Relaxed surfaces of Ag2CO3 (P21/m)

Miller indices refer to the conventional cell with roughly a = 3.3 Å, b = 9.6 Å, c = 4.9 Å, beta = 92.0°. A slab's termination, or an adsorbate's site, needn't be the most stable one. Unless it was free, the lattice is the bulk crystal's, which may come from another functional.

A (100) slab (16 Ag, 8 C and 24 O atoms), relaxed in r2SCAN:
48
Lattice="4.9008 0 0 0 9.6434 0 0 0 25.7798" pbc="T T F"
O 2.957 1.302 7.201
O 2.957 3.519 7.201
C 3.532 2.411 7.499
Ag 3.961 5.37 7.595
Ag 3.961 9.095 7.595
O 0.118 7.233 8.017
O 4.67 2.411 8.121
C 1.277 7.233 8.627
Ag 1.05 0.801 8.876
Ag 1.05 4.021 8.876
O 1.846 6.125 8.919
O 1.846 8.34 8.919
O 2.78 1.301 10.452
O 2.78 3.521 10.452
Ag 3.775 5.503 10.535
Ag 3.775 8.962 10.535
C 3.358 2.411 10.736
O 4.508 2.411 11.324
O 0.013 7.233 11.304
C 1.179 7.233 11.867
Ag 0.746 0.676 12.066
Ag 0.746 4.146 12.066
O 1.759 6.123 12.147
O 1.759 8.342 12.147
O 2.546 1.301 13.633
O 2.546 3.521 13.633
Ag 3.56 5.497 13.713
Ag 3.56 8.968 13.713
C 3.127 2.411 13.913
O 4.293 2.411 14.476
O 4.699 7.233 14.456
C 0.948 7.233 15.044
Ag 0.531 0.681 15.245
Ag 0.531 4.141 15.245
O 1.526 6.123 15.328
O 1.526 8.342 15.328
O 2.46 1.303 16.86
O 2.46 3.518 16.86
Ag 3.256 5.623 16.903
Ag 3.256 8.842 16.903
C 3.028 2.411 17.152
O 4.537 7.233 17.659
O 4.188 2.411 17.763
Ag 0.345 0.549 18.185
Ag 0.345 4.273 18.185
C 0.773 7.233 18.28
O 1.348 6.124 18.579
O 1.348 8.341 18.579

A (111) slab (20 Ag, 10 C and 30 O atoms), relaxed in r2SCAN:
60
Lattice="6.0075 0 0 1.8475 9.9854 0 0 0 27.228" pbc="T T F"
O 0.537 2.368 7.322
Ag 1.155 0.403 7.722
O 6.469 4.526 7.823
C 1.007 3.371 7.944
O 3.48 8.388 8.204
Ag 3.796 4.926 8.49
O 2.077 3.229 8.713
Ag 1.209 6.112 9.076
C 4.371 8.099 9.092
O 4.746 6.869 9.231
O 4.821 1.644 9.841
O 4.898 9.008 9.845
Ag 2.372 1.269 9.995
Ag 7.429 9.595 9.975
O 4.828 3.788 10.389
C 5.229 2.588 10.589
O 1.853 7.525 10.626
Ag 2.143 4.152 10.847
Ag 5.511 5.608 11.416
O 6.061 2.344 11.569
C 2.616 7.257 11.645
O 2.973 6.053 11.883
O 2.996 1.038 12.296
Ag 5.594 8.944 12.292
O 3.005 8.213 12.412
Ag 0.418 0.347 12.503
O 3.048 3.184 12.837
C 3.38 1.972 13.087
O 6.067 6.945 13.103
Ag 6.403 3.694 13.276
Ag 3.764 4.947 13.952
O 4.1 1.696 14.125
C 6.787 6.669 14.141
O 1.112 5.457 14.391
Ag 3.742 8.294 14.725
O 1.155 0.428 14.816
O 7.172 7.603 14.932
Ag 6.421 9.682 14.936
O 1.187 2.588 15.345
C 1.544 1.384 15.583
O 4.106 6.297 15.659
Ag 4.656 3.033 15.812
Ag 2.016 4.489 16.381
O 2.307 1.116 16.602
C 4.939 6.053 16.639
O 5.34 4.853 16.839
Ag 1.788 7.372 17.233
Ag 4.586 9.032 17.253
O 5.347 6.996 17.387
O 7.117 9.618 17.383
O 5.421 1.772 17.997
C 5.797 0.542 18.136
Ag 2.951 2.529 18.152
O 2.083 5.412 18.515
Ag 6.371 3.715 18.737
O 0.68 0.253 19.024
C 3.153 5.27 19.284
O 3.699 4.115 19.405
Ag 3.005 8.238 19.506
O 3.623 6.272 19.906

A (113) slab (32 Ag, 16 C and 48 O atoms), relaxed in r2SCAN:
96
Lattice="10.1549 0 0 -3.0874 10.5575 0 0 0 28.0548" pbc="T T F"
O -0.527 7.616 7.524
O 1.648 7.654 7.931
Ag 7.644 7.706 8.197
C 0.43 7.959 8.277
O 1.506 0.508 8.621
Ag 3.505 8.527 8.808
O 3.6 1.149 8.93
O 5.678 7.403 8.978
C 2.478 0.765 9.401
Ag 2.286 6.032 9.374
O 0.213 8.602 9.386
Ag 6.763 10.385 9.436
O 0.401 3.308 10.069
C 5.611 6.984 10.206
O 4.795 9.926 10.22
Ag 5.178 1.499 10.257
O 2.489 3.979 10.33
O 4.5 6.526 10.649
O 2.333 0.611 10.704
Ag -1.597 8.4 10.688
Ag 8.777 2.527 10.849
C 1.395 3.511 10.829
Ag 1.692 9.175 10.816
O 6.655 7.044 10.967
O -0.545 6.01 11.498
C 4.655 9.755 11.496
O 6.825 1.996 11.584
Ag 4.244 4.136 11.58
O 1.568 6.589 11.754
Ag 0.525 0.53 12.007
O 3.518 9.398 11.979
O 1.343 3.235 12.106
Ag 7.788 5.116 12.175
C 0.455 6.215 12.263
O 5.645 9.931 12.294
Ag 3.494 1.347 12.438
C 6.696 1.813 12.882
Ag 3.418 6.781 12.896
O 5.842 4.554 13.012
O -1.56 8.749 13.002
O 0.578 9.289 13.233
Ag 6.664 7.636 13.303
O 5.572 1.446 13.355
Ag -0.486 3.176 13.427
O 7.706 1.989 13.641
O 0.355 6.037 13.556
C -0.538 8.956 13.749
Ag 2.59 3.996 13.82
Ag 2.578 9.394 14.235
C 5.706 4.434 14.306
O 0.55 0.844 14.414
O 4.813 7.353 14.499
Ag 5.655 10.214 14.628
O 2.684 1.387 14.7
O 4.591 4.102 14.821
Ag -1.495 5.755 14.752
O -0.674 8.836 15.043
O 6.729 4.641 15.053
C 1.561 1.019 15.173
Ag 1.751 6.609 15.159
Ag 4.762 1.486 15.617
O -0.477 3.459 15.76
C 4.714 7.175 15.792
Ag 7.536 8.275 15.88
O 3.825 10.155 15.949
Ag 7.731 2.303 16.048
O 1.651 3.992 16.076
O 3.601 6.801 16.301
O 1.431 0.837 16.471
Ag 0.925 9.254 16.475
C 0.514 3.635 16.559
O 5.714 7.381 16.556
O -1.487 6.346 17.088
Ag 9.634 0.306 17.206
Ag 3.477 4.215 17.238
C 3.774 9.88 17.226
O 5.923 2.222 17.351
Ag 6.766 4.991 17.367
O 0.669 6.865 17.406
O 2.68 9.411 17.724
Ag 3.078 1.333 17.798
O 0.374 3.464 17.835
C -0.442 6.406 17.849
O 4.768 10.083 17.986
Ag 8.561 3.005 18.618
C 5.778 2.068 18.654
O 4.956 4.789 18.668
Ag 2.883 7.358 18.681
O 4.656 1.683 19.124
O -0.509 5.988 19.077
Ag 1.663 4.864 19.247
O 6.75 2.325 19.434
C 4.739 5.431 19.778
Ag 7.68 5.685 19.857
O 3.521 5.736 20.124
O 5.696 5.775 20.531

A (113) slab (48 Ag, 24 C and 72 O atoms), relaxed in r2SCAN:
144
Lattice="10.1549 0 0 -3.0874 10.5575 0 0 0 33.6552" pbc="T T F"
O -0.515 7.653 7.51
O 1.656 7.699 7.937
Ag 7.646 7.737 8.161
C 0.434 7.999 8.273
O 1.522 0.529 8.591
Ag 3.515 8.56 8.833
O 3.621 1.156 8.912
O 5.693 7.436 8.976
Ag 2.267 6.038 9.339
C 2.483 0.808 9.377
O 0.206 8.636 9.383
Ag 6.757 10.402 9.39
O 0.396 3.327 10.051
Ag 5.208 1.516 10.236
C 5.617 7.016 10.204
O 2.485 4.007 10.312
O 4.801 9.959 10.255
O 4.512 6.495 10.606
Ag -1.619 8.407 10.642
O 2.31 0.723 10.683
Ag 8.75 2.555 10.823
C 1.383 3.559 10.813
Ag 1.694 9.193 10.819
O 6.619 7.132 11.006
Ag 4.314 4.138 11.524
O -0.574 6.03 11.464
C 4.653 9.797 11.535
O 6.803 2.049 11.628
O 1.537 6.624 11.722
Ag 0.492 0.529 11.918
O 3.52 9.389 11.998
O 1.311 3.339 12.1
Ag 7.734 5.213 12.181
C 0.423 6.258 12.228
Ag 3.543 1.358 12.383
O 5.61 10.028 12.355
Ag 3.478 6.802 12.784
C 6.671 1.872 12.931
O -1.584 8.739 12.941
O 5.84 4.619 13.099
O 0.542 9.321 13.156
Ag -0.552 3.245 13.346
O 5.555 1.473 13.404
O 0.309 6.114 13.526
Ag 6.662 7.823 13.484
O 7.665 2.089 13.7
Ag 2.656 4.025 13.715
C -0.559 8.956 13.684
Ag 2.478 9.472 14.244
O 0.536 0.866 14.276
C 5.691 4.491 14.387
O 4.806 7.338 14.522
O 2.658 1.425 14.587
Ag -1.558 5.848 14.725
Ag 5.689 10.471 14.824
O 4.56 4.131 14.871
Ag 1.794 6.658 15.019
O -0.674 8.806 14.969
C 1.526 1.067 15.065
O 6.679 4.72 15.172
Ag 4.54 1.574 15.724
O -0.455 3.517 15.673
C 4.682 7.175 15.802
O 3.849 10 15.928
O 1.672 4.065 15.953
Ag 7.583 8.427 16.055
Ag 7.82 2.522 16.223
O 1.381 0.916 16.342
O 3.558 6.817 16.302
C 0.547 3.709 16.452
Ag 0.798 9.294 16.483
O 5.687 7.374 16.576
O -1.419 6.171 17.079
Ag 3.47 4.251 17.172
C 3.72 9.836 17.203
O 5.974 2.072 17.313
Ag 9.69 0.466 17.432
O 0.71 6.728 17.353
Ag 6.839 5.118 17.6
O 0.418 3.545 17.727
O 2.596 9.48 17.702
Ag 2.814 1.414 17.931
C -0.414 6.37 17.853
O 4.722 10.028 17.983
O -2.412 8.825 18.483
C 5.829 1.921 18.59
Ag 2.474 6.887 18.636
O 4.942 4.739 18.687
Ag 8.733 3.074 18.831
O -0.293 9.414 18.785
Ag 5.826 7.697 18.93
O 4.696 1.562 19.068
O -0.538 6.207 19.133
C -1.424 9.054 19.268
O 6.819 2.122 19.379
Ag 1.789 4.073 19.411
Ag 1.611 9.52 19.94
O 9.845 0.899 19.955
C 4.826 4.589 19.971
O 3.959 7.431 20.129
Ag 7.76 5.722 20.171
O 1.8 1.514 20.251
Ag 4.82 10.3 20.309
O 3.725 4.224 20.499
O -1.573 8.926 20.556
C 0.684 1.116 20.724
O 5.852 4.807 20.715
Ag 0.789 6.743 20.871
Ag 3.812 1.63 21.272
O 8.812 3.517 21.3
C 3.844 7.287 21.427
Ag 6.688 8.332 21.474
O 2.956 10.206 21.555
Ag 6.863 2.459 21.737
O 0.748 4.156 21.658
O 2.73 6.921 21.933
O 0.552 0.939 22.027
C -0.385 3.748 22.121
Ag -0.046 9.407 22.132
O 4.842 7.515 22.191
O 7.804 6.413 22.649
Ag 8.76 0.432 22.832
Ag 2.573 4.352 22.837
C 2.885 9.986 22.842
O 5.045 2.265 22.973
Ag 5.887 5.138 23.013
O -0.245 7.05 23.049
O 1.782 9.538 23.344
Ag 2.147 1.471 23.419
O -0.534 3.586 23.401
C -1.35 6.529 23.451
O 3.872 10.218 23.604
C 4.872 2.179 24.279
Ag 7.666 3.143 24.265
O 4.061 4.909 24.272
Ag 2 7.507 24.316
O 3.734 1.831 24.743
O -1.425 6.109 24.68
Ag 0.753 4.985 24.822
O 5.833 2.459 25.064
C 3.834 5.546 25.382
Ag 6.776 5.808 25.494
O 2.611 5.846 25.718
O 4.782 5.892 26.146

A (122) slab (28 Ag, 14 C and 42 O atoms), relaxed in r2SCAN:
84
Lattice="8.2713 0 0 -3.1389 10.3519 0 0 0 27.8462" pbc="T T F"
O 4.435 3.355 7.345
Ag 4.746 1.298 7.695
Ag 2.315 6.112 7.919
O 4.607 5.474 7.975
O 1.945 9.604 8.002
C 4.883 4.221 8.149
O 1.893 2.516 8.922
C 2.413 9.173 9.113
O 5.643 3.878 9.165
O 2.672 7.912 9.248
Ag 2.321 0.46 9.257
O 1.741 4.613 9.647
Ag 4.973 6.819 9.642
O -0.767 8.716 9.635
Ag -0.879 5.324 9.67
C 2.07 3.373 9.832
O 2.653 9.962 10.11
Ag 5.26 1.86 10.321
C -0.271 8.29 10.738
O -0.523 1.899 10.832
O -0.052 7.022 10.893
O 2.607 3.035 10.982
Ag 5.08 10.154 11.002
Ag 2.335 6.218 11.144
Ag 4.956 4.585 11.369
O 5.175 8.01 11.439
O -0.583 3.95 11.643
O 0.017 9.093 11.71
C -0.345 2.701 11.806
Ag 2.556 0.956 11.95
Ag 2.516 9.472 12.51
O 5.143 1.304 12.615
C 5.503 7.543 12.609
O 5.624 6.286 12.792
Ag 2.513 4.065 12.949
O 0.076 2.266 12.958
Ag -0.1 5.568 13.021
O 2.595 7.323 13.09
O 5.212 3.376 13.403
C 5.344 2.115 13.593
O 5.711 8.37 13.57
Ag -0.05 0.183 13.767
Ag 0.05 8.8 14.08
O 2.56 0.614 14.276
C 2.927 6.869 14.253
O 3.059 5.608 14.443
O 5.676 1.66 14.756
Ag 0.1 3.416 14.825
Ag 5.758 4.919 14.897
O -0.076 6.717 14.888
O 2.648 2.697 15.054
C 2.768 1.441 15.237
O 3.128 7.679 15.231
Ag 2.616 9.863 15.337
Ag 5.715 8.027 15.897
C 0.345 6.282 16.04
O 5.116 10.242 16.136
O 0.583 5.034 16.203
O 3.097 0.974 16.407
Ag 3.316 4.399 16.477
Ag 5.936 2.765 16.702
Ag 0.053 9.181 16.844
O 5.664 5.948 16.864
O 0.052 1.961 16.954
O 0.523 7.085 17.014
C 0.271 0.694 17.108
Ag 3.011 7.123 17.525
O 2.479 9.373 17.736
C 6.201 5.61 18.014
O 0.767 0.267 18.211
Ag 3.299 2.165 18.205
Ag 0.879 3.66 18.177
O 6.53 4.37 18.2
O 5.6 1.072 18.598
Ag -2.321 8.523 18.589
O 2.629 5.106 18.681
C 2.72 10.162 18.733
O -1.893 6.468 18.924
C 3.388 4.763 19.698
O 3.188 9.731 19.844
Ag 5.956 2.871 19.928
O 3.664 3.509 19.872
Ag 3.525 7.685 20.151
O 3.836 5.628 20.501

A (13-1) slab (20 Ag, 10 C and 30 O atoms), relaxed in r2SCAN:
60
Lattice="5.6745 0 0 0.8348 12.6773 0 0 0 26.1697" pbc="T T F"
O 2.536 10.105 7.386
Ag 4.709 10.133 7.504
O 0.789 11.307 8.026
C 2.073 11.054 8.093
O 2.09 2.556 8.827
Ag 5.609 2.467 8.861
O 2.818 11.764 8.865
O 3.896 3.675 9.43
Ag 0.868 8.435 9.378
O 4.384 8.35 9.424
C 2.605 3.524 9.476
Ag 5.268 12.371 9.46
O 1.904 4.355 10.171
C 3.867 9.122 10.302
Ag 1.222 0.423 10.468
O 2.609 8.962 10.586
Ag 5.208 4.908 10.675
O 4.548 10.019 10.924
O 3.518 0.813 11.066
Ag 2.808 6.082 11.323
Ag 1.251 10.437 11.545
O 5.454 1.79 11.59
O 0.473 6.655 11.596
C 4.168 1.712 11.717
C 5.517 7.411 12.421
O 3.536 2.515 12.485
Ag 3.67 11.324 12.548
Ag 1.191 3.108 12.638
O 4.244 7.273 12.592
O 6.169 8.307 13.073
O 6.015 11.705 13.097
Ag 4.483 4.228 13.532
O 1.431 0.062 13.577
Ag 2.839 8.689 13.622
O 2.138 4.82 13.684
C 0.992 12.602 13.749
C 1.507 5.624 14.453
O 5.201 0.68 14.574
O 5.895 5.545 14.58
Ag 5.258 9.576 14.624
Ag 2.867 1.253 14.847
O 2.157 6.522 15.104
O 1.961 9.994 15.245
Ag 0.466 2.428 15.495
O 3.901 11.051 15.584
Ag 4.453 6.912 15.701
C 2.642 10.89 15.868
O 3.771 2.981 15.999
O 1.779 3.661 16.74
C 3.07 3.812 16.693
Ag 1.242 7.642 16.709
O 2.125 11.663 16.746
Ag 5.641 11.578 16.792
O 3.585 4.78 17.343
Ag 5.741 4.869 17.309
O 3.692 8.249 17.305
O 5.721 8.706 18.144
C 4.436 8.959 18.076
Ag 1.801 9.879 18.666
O 3.974 9.907 18.784

A (010) slab (8 Ag, 4 C and 12 O atoms), relaxed in r2SCAN:
24
Lattice="3.1822 0 0 -0.3056 4.8913 0 0 0 32.3052" pbc="T T F"
O 0.475 1.802 7.692
Ag 1.673 3.629 7.651
C 0.401 1.294 8.855
O 3.154 0.069 8.959
O 0.744 1.929 9.923
Ag 2.209 3.826 10.707
Ag 0.714 0.956 11.963
O 2.077 2.849 12.662
O 2.813 4.673 13.722
C 2.325 3.476 13.758
O 2.085 2.904 14.879
Ag 0.691 0.969 15.439
Ag 2.186 3.922 16.867
O 0.792 1.987 17.426
C 0.552 1.416 18.547
O 0.063 0.218 18.584
O 0.8 2.043 19.643
Ag 2.163 3.935 20.342
Ag 0.668 1.066 21.598
O 2.132 2.962 22.382
O -0.277 4.822 23.346
C 2.475 3.598 23.451
O 2.402 3.089 24.613
Ag 1.204 1.262 24.654

A (140) slab (24 Ag, 12 C and 36 O atoms), relaxed in r2SCAN:
72
Lattice="4.9008 0 0 0.7936 15.9497 0 0 0 26.572" pbc="T T F"
O 2.647 15.691 7.151
Ag 4.711 15.028 7.494
O 0.28 1.216 7.579
C 1.448 0.711 7.856
O 3.602 6.316 8.4
Ag 4.186 2.7 8.682
O 2.143 1.186 8.849
Ag 1.495 5.411 8.852
O 2.586 12.896 8.948
C 4.04 7.254 9.103
O 0.441 7.499 9.079
O 0.865 14.206 9.418
Ag 1.286 9.421 9.73
Ag 4.454 11.988 9.684
C 2.077 13.798 9.674
O 3.303 7.983 9.88
O 3.09 4.013 10.003
Ag 3.877 0.038 10.213
Ag 1.182 2.278 10.598
O 2.706 14.299 10.7
C 3.736 4.578 10.962
O 2.55 10.601 11.061
O 4.974 4.266 11.176
Ag 1.303 6.919 11.307
O 0.74 11.774 11.593
O 3.153 5.454 11.697
Ag 4.211 8.924 11.669
O 3.048 1.426 11.774
C 1.957 11.433 11.843
Ag 1.723 15.662 12.161
Ag 4.537 13.585 12.271
C 3.658 1.95 12.768
O 2.573 11.897 12.868
O 4.864 1.55 13.059
Ag 1.147 4.415 13.141
O 2.201 8.023 13.109
Ag 4.15 6.475 13.431
O 3.097 2.867 13.463
O 5.334 9.34 13.513
O 3.518 14.943 13.704
C 1.639 8.94 13.804
Ag 1.555 13.255 14.301
Ag 4.368 11.178 14.411
C 4.134 15.407 14.729
O 2.25 9.464 14.798
Ag 1.087 1.967 14.903
O 2.145 5.436 14.875
O 5.352 15.066 14.979
Ag 3.995 3.971 15.265
O 5.224 6.624 15.396
O 2.748 0.289 15.511
C 1.562 6.312 15.61
O 3.385 12.541 15.872
Ag 4.116 8.612 15.974
Ag 1.421 10.852 16.359
O 2.207 6.877 16.569
O 1.994 2.907 16.692
Ag 4.012 1.469 16.842
C 4.014 13.041 16.898
Ag 1.637 14.852 16.888
O 5.227 12.634 17.154
O 4.857 3.391 17.493
C 1.257 3.636 17.469
O 3.505 13.944 17.623
Ag 3.802 5.479 17.72
O 3.155 9.704 17.723
Ag 1.111 8.19 17.89
O 1.696 4.574 18.172
C 3.85 10.179 18.716
O 5.018 9.674 18.993
Ag 1.38 11.812 19.078
O 3.444 11.149 19.421

A (12-1) slab (20 Ag, 10 C and 30 O atoms), relaxed in r2SCAN:
60
Lattice="5.6745 0 0 2.4481 11.0947 0 0 0 25.806" pbc="T T F"
O 4.21 8.009 7.295
Ag 6.365 8.07 7.376
O 2.123 2.285 7.738
Ag 5.641 2.2 7.791
C 3.747 9.061 7.841
O 2.449 9.235 7.826
O 3.929 3.503 8.104
C 2.641 3.362 8.182
O 4.494 9.943 8.399
O 1.939 4.314 8.701
Ag 6.956 10.652 8.932
Ag 5.278 4.933 9.097
Ag 2.867 6.183 9.518
Ag 1.294 0.491 9.733
O 6.185 6.839 9.728
O 3.575 0.999 10.234
C 5.527 7.743 10.364
O 4.25 7.617 10.537
O 5.499 2.072 10.583
C 4.211 2.01 10.715
O 6.151 8.763 10.829
O 3.563 2.934 11.316
Ag 2.834 9.169 11.271
Ag 1.187 3.581 11.418
Ag 4.468 4.869 11.977
O 2.127 5.46 12.103
Ag 5.224 10.285 12.139
O 7.596 10.723 12.616
C 1.499 6.389 12.729
O 1.397 0.725 12.911
O 5.891 6.3 12.895
C 5.789 0.637 13.077
O 2.14 7.398 13.19
O 5.161 1.565 13.703
Ag 4.512 7.835 13.667
Ag 2.82 2.156 13.829
Ag 6.1 3.445 14.388
O 3.725 4.092 14.49
Ag 6.902 8.951 14.535
O 3.585 9.357 14.977
C 3.076 5.016 15.091
O 1.788 4.954 15.223
O 5.485 10.504 15.269
C 4.209 10.377 15.442
O 3.712 6.027 15.572
O 1.102 0.186 16.078
Ag 5.994 6.534 16.073
Ag 4.421 0.842 16.288
Ag 2.01 2.093 16.709
Ag 2.78 7.469 16.874
O 5.348 2.712 17.105
O 5.242 8.178 17.407
C 4.647 3.664 17.624
O 3.358 3.523 17.702
Ag 1.646 4.825 18.015
O 7.287 8.885 17.98
C 5.989 9.059 17.965
O 5.165 4.74 18.068
Ag 3.371 10.05 18.43
O 5.526 10.112 18.511

A (112) slab (24 Ag, 12 C and 36 O atoms), relaxed in r2SCAN with the first 30 atoms held:
72
Lattice="8.2713 0 0 2.5662 9.8253 0 0 0 27.2178" pbc="T T F"
O 5.177 3.494 11.32
Ag 8.247 9.017 11.376
C 5.334 2.285 11.717
C 2.937 7.18 11.807
Ag 8.296 0.448 12.148
O 3.094 5.971 12.204
O 8.323 7.06 12.42
Ag 5.681 5.28 12.564
O 3.094 8.151 12.63
O 2.611 0.953 12.741
Ag 8.296 3.825 12.807
O 5.653 2.044 12.95
O 2.611 3.134 13.167
Ag 5.681 8.656 13.223
C 2.768 1.924 13.564
C 8.642 6.82 13.654
Ag 5.73 0.088 13.995
O 8.799 5.61 14.051
O 5.757 6.7 14.267
Ag 3.114 4.919 14.411
O 8.799 7.791 14.477
O 8.316 0.593 14.588
Ag 5.73 3.464 14.654
O 3.087 1.684 14.797
O 8.316 2.773 15.014
Ag 3.114 8.296 15.07
C 8.473 1.564 15.411
C 6.076 6.459 15.501
Ag 5.73 9.553 15.842
O 6.233 5.25 15.898
O 3.003 1.938 7.306
O 3.569 4.028 7.769
Ag 5.056 9.817 7.93
C 2.996 2.913 8.119
O 4.91 7.844 8.76
Ag 5.539 4.043 8.886
Ag 3.36 5.912 8.928
O 7.817 1.604 9.063
O 2.431 2.815 9.287
O 7.7 3.783 9.463
Ag 2.611 9.413 9.611
C 7.94 2.575 9.867
C 5.555 7.606 9.872
O 5.792 6.391 10.195
Ag 2.623 0.932 10.453
O 2.612 7.407 10.562
O 5.923 8.579 10.635
Ag 8.08 5.556 10.74
O 5.188 1.316 10.893
Ag 2.525 4.226 10.942
O 8.303 2.393 11.111
O 3.108 6.351 16.107
Ag 8.886 4.518 16.276
O 6.223 7.428 16.325
Ag 3.33 3.188 16.478
O 5.487 0.165 16.583
O 0.527 1.337 16.656
Ag 8.787 7.812 16.765
O 5.618 2.353 17.023
C 5.855 1.138 17.346
C 3.471 6.169 17.351
Ag 3.094 9.156 17.607
O 3.71 4.961 17.755
O 8.979 5.929 17.931
O 3.593 7.14 18.155
Ag 8.051 2.832 18.289
Ag 5.872 4.701 18.332
O 6.501 0.9 18.458
C 8.414 5.831 19.099
Ag 8.921 8.752 19.288
O 7.842 4.716 19.449
O 8.407 6.806 19.911
